Relaxed structures: P63/mmc Er(0001) on R-3m Bi2Te2Se(0001)

4 cells of Er(0001) on 3 of Bi2Te2Se(0001), with [2-1-10] along [10-10]; the film is strained by +4.5% and +4.5% in the plane and −2.9% along its normal. The learned potential PET-MAD placed the film on the substrate, for up to three pairs of terminations. DFT then relaxed up to 6 Å on each side of the interface, with the rest of the substrate held and the rest of the film rigid, and the same atoms of each slab alone.

The interface (Bi18Er20Se9Te18), relaxed in r2SCAN+rVV10:
65
Lattice="0 7.4588 0 -6.4595 -3.7294 0 0 0 56" pbc="T T F"
Te -6.451 -3.725 7.231
Te -4.298 0.005 7.231
Te -2.145 3.734 7.231
Bi -4.3 -2.481 8.986
Bi -6.453 1.248 8.986
Bi -2.147 1.248 8.986
Se -6.455 -1.24 10.837
Se -2.148 -1.24 10.837
Se -4.302 2.49 10.837
Bi -4.306 0 12.674
Bi 0 0 12.674
Bi -2.153 3.729 12.674
Te -4.306 -2.486 14.432
Te -2.153 1.243 14.432
Te 0 4.973 14.432
Te -2.153 -1.243 17.537
Te -4.306 2.486 17.537
Te 0 2.486 17.537
Bi -4.306 0 19.295
Bi 0 0 19.295
Bi -2.153 3.729 19.295
Se -4.306 -2.486 21.142
Se -2.153 1.243 21.142
Se 0 4.973 21.142
Bi -2.153 -1.243 22.988
Bi -4.306 2.486 22.988
Bi 0 2.486 22.988
Te -4.306 0 24.747
Te 0 0 24.747
Te -2.153 3.729 24.747
Te -4.306 -2.486 27.852
Te -2.153 1.243 27.852
Te 0 4.972 27.852
Bi -2.153 -1.243 29.61
Bi -4.306 2.486 29.61
Bi 0 2.486 29.61
Se -2.172 3.784 31.279
Se -4.434 0.023 31.491
Se -6.346 3.737 31.563
Bi -4.214 4.437 33.117
Bi -6.244 0.899 33.524
Bi -3.311 1.538 33.791
Te -6.355 -1.532 35.209
Te -1.944 6.077 36.073
Te -4.193 2.593 36.464
Er -6.331 -1.1 38.167
Er -3.001 0.567 38.199
Er -6.432 2.571 38.332
Er -3.067 4.517 38.365
Er -4.204 -1.117 40.934
Er -0.968 0.746 40.922
Er -0.969 4.463 40.981
Er -4.192 2.575 41.068
Er -6.36 -1.126 43.663
Er -3.131 0.739 43.663
Er -6.36 2.603 43.663
Er -3.131 4.468 43.663
Er -4.205 -1.129 46.46
Er -0.975 0.735 46.46
Er -4.205 2.6 46.46
Er -0.975 4.465 46.46
Er -6.358 -1.138 49.146
Er -3.128 0.726 49.146
Er -6.358 2.591 49.146
Er -3.128 4.456 49.146

The strained slab of P63/mmc Er(0001) alone (Er20), relaxed in r2SCAN+rVV10:
20
Lattice="0 7.4588 0 -6.4595 -3.7294 0 0 0 24" pbc="T T F"
Er -3.232 0.636 6.686
Er -0.001 2.502 6.686
Er -3.233 4.369 6.685
Er -0.003 6.233 6.683
Er -4.314 -1.235 9.304
Er -1.084 0.629 9.302
Er -4.314 2.495 9.301
Er -1.084 4.36 9.302
Er -3.232 0.639 12.012
Er -0.003 2.504 12.012
Er -3.232 4.368 12.012
Er -0.003 6.233 12.012
Er -4.306 -1.229 14.809
Er -1.077 0.636 14.809
Er -4.306 2.5 14.809
Er -1.077 4.365 14.809
Er -3.23 0.627 17.495
Er 0 2.491 17.495
Er -3.23 4.356 17.495
Er 0 6.221 17.495
